Relaxed structures: P63/mmc CuAlO2(11-20) on C2/c SnNb2O6(100)

1 cell of CuAlO2(11-20) on 2 of SnNb2O6(100), with [1-100] along [010]; the film is strained by −0.6% and −1.7% in the plane and +0.7% along its normal. The learned potential PET-MAD placed the film on the substrate, for up to three pairs of terminations. DFT then relaxed up to 6 Å on each side of the interface, with the rest of the substrate held and the rest of the film rigid, and the same atoms of each slab alone.

The interface (26 Al, 26 Cu, 24 Nb, 124 O and 12 Sn atoms), relaxed in r2SCAN+rVV10:
212
Lattice="4.8764 0 0 0 11.1008 0 0 0 57.6" pbc="T T F"
Sn 1.002 0.714 7.138
Sn 1.002 6.264 7.138
O 1.975 4.568 7.911
O 1.975 10.118 7.911
O 2.613 1.699 8.032
O 2.613 7.249 8.032
O 4.797 0.149 8.989
O 4.797 5.699 8.989
O 0.109 2.809 9.08
O 0.109 8.359 9.08
Nb 1.266 4.153 9.547
Nb 1.266 9.704 9.547
Nb 3.534 1.459 9.583
Nb 3.534 7.009 9.583
O 2.714 3.182 10.446
O 2.714 8.733 10.446
O 2.186 0.389 10.474
O 2.186 5.939 10.474
O 0.252 4.394 11.448
O 0.252 9.945 11.448
O 4.595 1.603 11.508
O 4.595 7.154 11.508
Nb 1.17 0.624 12.35
Nb 3.706 3.4 12.35
Nb 1.17 6.175 12.35
Nb 3.706 8.95 12.35
O 2.236 2.053 12.808
O 2.641 4.829 12.808
O 2.236 7.604 12.808
O 2.641 10.379 12.808
O 0.387 0.192 14.007
O 4.489 2.967 14.007
O 0.387 5.742 14.007
O 4.489 8.517 14.007
Sn 3.736 1.088 15.243
Sn 1.141 3.863 15.243
Sn 3.736 6.638 15.243
Sn 1.141 9.413 15.243
O 0.387 1.984 16.48
O 4.489 4.759 16.48
O 0.387 7.534 16.48
O 4.489 10.309 16.48
O 2.236 0.122 17.678
O 2.641 2.897 17.678
O 2.236 5.672 17.678
O 2.641 8.448 17.678
Nb 1.17 1.551 18.136
Nb 3.706 4.326 18.136
Nb 1.17 7.101 18.136
Nb 3.706 9.877 18.136
O 4.569 0.594 18.986
O 0.307 3.369 18.986
O 4.569 6.145 18.986
O 0.307 8.92 18.986
O 2.131 1.731 20.039
O 2.745 4.506 20.039
O 2.131 7.281 20.039
O 2.745 10.057 20.039
Nb 3.608 0.774 20.889
Nb 1.268 3.55 20.889
Nb 3.608 6.325 20.889
Nb 1.268 9.1 20.889
O 4.674 2.203 21.347
O 0.203 4.978 21.347
O 4.674 7.754 21.347
O 0.203 10.529 21.347
O 2.825 0.342 22.546
O 2.051 3.117 22.546
O 2.825 5.892 22.546
O 2.051 8.667 22.546
Sn 1.298 1.238 23.782
Sn 3.579 4.013 23.782
Sn 1.298 6.788 23.782
Sn 3.579 9.563 23.782
O 2.825 2.134 25.019
O 2.051 4.909 25.019
O 2.825 7.684 25.019
O 2.051 10.459 25.019
O 4.674 0.272 26.217
O 0.203 3.047 26.217
O 4.674 5.822 26.217
O 0.203 8.598 26.217
Nb 3.581 1.681 26.68
Nb 1.257 4.495 26.664
Nb 3.567 7.228 26.681
Nb 1.259 10.028 26.66
O 2.735 3.5 27.49
O 2.138 6.302 27.545
O 2.729 9.037 27.502
O 2.162 0.716 27.584
O 0.281 10.267 28.55
O 4.556 1.846 28.618
O 0.338 4.696 28.625
O 4.565 7.398 28.616
Nb 3.789 3.634 29.328
Nb 3.808 9.142 29.331
Nb 1.163 0.839 29.551
Nb 1.186 6.437 29.63
O 2.165 2.345 29.836
O 2.606 5.079 29.867
O 2.234 7.919 30.003
O 2.54 10.514 29.969
O 4.656 8.941 30.913
O 4.381 3.29 31.014
O 0.526 6.171 31.337
O 0.665 0.552 31.371
Sn 1.599 3.721 31.62
Sn 1.666 9.484 31.751
Al 0.418 0.9 33.254
O 1.929 1.908 33.337
Al 0.472 6.412 33.267
O 3.862 7.407 33.302
O 3.77 11.05 33.293
O 2.019 5.464 33.392
Cu 3.882 9.225 33.384
Cu 2.056 3.677 34.019
Al 2.875 0.89 34.594
Al 2.936 6.493 34.606
O 4.471 1.869 34.666
O 4.522 5.482 34.689
O 1.312 7.411 34.679
O 1.263 11.053 34.669
Cu 4.49 3.675 34.801
Cu 1.272 9.229 34.773
Al 0.443 0.906 36.107
O 2.064 1.85 36.14
Al 0.48 6.456 36.114
O 3.732 7.397 36.122
Cu 3.723 9.232 36.117
O 3.699 11.067 36.113
O 2.095 5.51 36.161
Cu 2.084 3.681 36.361
Al 2.893 0.892 37.535
Al 2.908 6.469 37.54
O 1.262 11.059 37.548
O 4.518 1.853 37.55
Cu 4.522 3.682 37.583
O 4.533 5.509 37.557
O 1.277 7.408 37.555
Cu 1.271 9.233 37.552
Al 0.463 0.907 38.979
O 2.089 1.855 38.978
Cu 2.087 3.682 38.979
O 2.087 5.51 38.981
Al 0.461 6.458 38.98
O 3.713 7.406 38.98
Cu 3.714 9.232 38.979
O 3.711 11.059 38.98
Al 2.901 0.907 40.406
O 4.527 1.855 40.404
Cu 4.525 3.682 40.405
O 4.525 5.51 40.407
Al 2.899 6.458 40.406
O 1.275 7.406 40.406
Cu 1.276 9.232 40.405
O 1.273 11.059 40.406
Al 0.463 0.907 41.832
O 2.089 1.855 41.831
Cu 2.087 3.682 41.831
O 2.087 5.51 41.834
Al 0.461 6.458 41.833
O 3.713 7.406 41.832
Cu 3.714 9.232 41.831
O 3.711 11.059 41.832
Al 2.901 0.907 43.258
O 4.527 1.855 43.257
Cu 4.525 3.682 43.258
O 4.525 5.51 43.26
Al 2.899 6.458 43.259
O 1.275 7.406 43.258
Cu 1.276 9.232 43.258
O 1.273 11.059 43.258
Al 0.463 0.907 44.685
O 2.089 1.855 44.683
Cu 2.087 3.682 44.684
O 2.087 5.51 44.686
Al 0.461 6.458 44.685
O 3.713 7.406 44.685
Cu 3.714 9.232 44.684
O 3.711 11.059 44.685
Al 2.9 0.907 46.135
O 4.523 1.853 46.101
Cu 4.523 3.682 46.102
O 4.522 5.511 46.102
Al 2.899 6.458 46.136
O 1.277 7.404 46.102
Cu 1.28 9.233 46.102
O 1.277 11.061 46.102
Al 0.461 0.907 47.498
Cu 2.075 3.682 47.547
Al 0.461 6.458 47.498
Cu 3.727 9.232 47.546
O 2.077 1.848 47.56
O 2.076 5.516 47.561
O 3.723 7.399 47.562
O 3.722 11.065 47.56
O 4.476 1.871 48.942
Cu 4.493 3.681 48.897
O 4.476 5.491 48.939
O 1.324 7.422 48.943
Cu 1.306 9.231 48.898
O 1.324 11.04 48.939
Al 2.9 0.905 49.1
Al 2.899 6.456 49.101
Al 0.462 0.903 50.194
Al 0.461 6.454 50.195
Cu 1.898 3.677 50.404
Cu 3.906 9.227 50.407
O 1.917 1.835 50.461
O 1.916 5.52 50.457
O 3.883 7.385 50.464
O 3.884 11.069 50.457

The strained slab of P63/mmc CuAlO2(11-20) alone (26 Al, 26 Cu and 52 O atoms), relaxed in r2SCAN+rVV10:
104
Lattice="4.8764 0 0 0 11.1008 0 0 0 30.72" pbc="T T F"
O 1.976 1.814 6.731
O 1.975 5.502 6.733
O 3.946 7.364 6.731
O 3.947 11.052 6.732
Cu 1.97 3.658 6.799
Cu 3.953 9.208 6.798
Al 0.523 0.883 7
Al 0.523 6.433 7.001
Al 2.962 0.883 8.092
Al 2.961 6.434 8.093
O 4.54 1.848 8.253
Cu 4.557 3.659 8.308
O 4.539 5.47 8.256
O 1.383 7.398 8.255
Cu 1.366 9.209 8.308
O 1.383 11.02 8.255
O 2.14 1.827 9.627
Cu 2.134 3.659 9.638
O 2.139 5.492 9.629
O 3.782 7.377 9.628
Cu 3.788 9.21 9.639
O 3.783 11.043 9.628
Al 0.523 0.884 9.692
Al 0.523 6.435 9.693
Al 2.961 0.885 11.057
O 4.584 1.831 11.086
Cu 4.582 3.66 11.096
O 4.583 5.489 11.088
Al 2.961 6.436 11.058
O 1.338 7.382 11.087
Cu 1.341 9.211 11.095
O 1.339 11.04 11.087
Al 0.524 0.886 12.507
O 2.15 1.834 12.505
Cu 2.148 3.661 12.506
O 2.148 5.489 12.508
Al 0.522 6.437 12.507
O 3.774 7.385 12.507
Cu 3.775 9.211 12.506
O 3.772 11.038 12.507
Al 2.962 0.886 13.933
O 4.588 1.834 13.932
Cu 4.586 3.661 13.932
O 4.586 5.489 13.935
Al 2.96 6.437 13.934
O 1.336 7.385 13.933
Cu 1.336 9.211 13.932
O 1.334 11.038 13.933
Al 0.524 0.886 15.359
O 2.15 1.834 15.358
Cu 2.148 3.661 15.359
O 2.148 5.489 15.361
Al 0.522 6.437 15.36
O 3.774 7.385 15.359
Cu 3.775 9.211 15.359
O 3.772 11.038 15.359
Al 2.962 0.886 16.785
O 4.588 1.834 16.784
Cu 4.586 3.661 16.785
O 4.586 5.489 16.787
Al 2.96 6.437 16.786
O 1.336 7.385 16.786
Cu 1.336 9.211 16.785
O 1.334 11.038 16.786
Al 0.524 0.886 18.212
O 2.15 1.834 18.211
Cu 2.148 3.661 18.211
O 2.148 5.489 18.213
Al 0.522 6.437 18.212
O 3.774 7.385 18.212
Cu 3.775 9.211 18.211
O 3.772 11.038 18.212
O 4.584 1.833 19.628
Cu 4.584 3.661 19.629
O 4.583 5.49 19.629
O 1.338 7.383 19.629
Cu 1.341 9.212 19.63
O 1.338 11.04 19.629
Al 2.961 0.886 19.663
Al 2.96 6.438 19.664
Al 0.522 0.886 21.025
Al 0.522 6.437 21.025
O 2.138 1.827 21.088
Cu 2.136 3.661 21.074
O 2.137 5.495 21.088
O 3.784 7.378 21.089
Cu 3.787 9.211 21.074
O 3.783 11.044 21.087
Cu 4.554 3.66 22.424
Cu 1.367 9.21 22.425
O 4.537 1.85 22.469
O 4.537 5.47 22.467
O 1.385 7.401 22.47
O 1.385 11.02 22.467
Al 2.961 0.885 22.628
Al 2.96 6.435 22.629
Al 0.523 0.882 23.721
Al 0.522 6.433 23.722
Cu 1.959 3.656 23.931
Cu 3.966 9.206 23.934
O 1.977 1.815 23.988
O 1.977 5.499 23.984
O 3.944 7.364 23.991
O 3.945 11.048 23.984
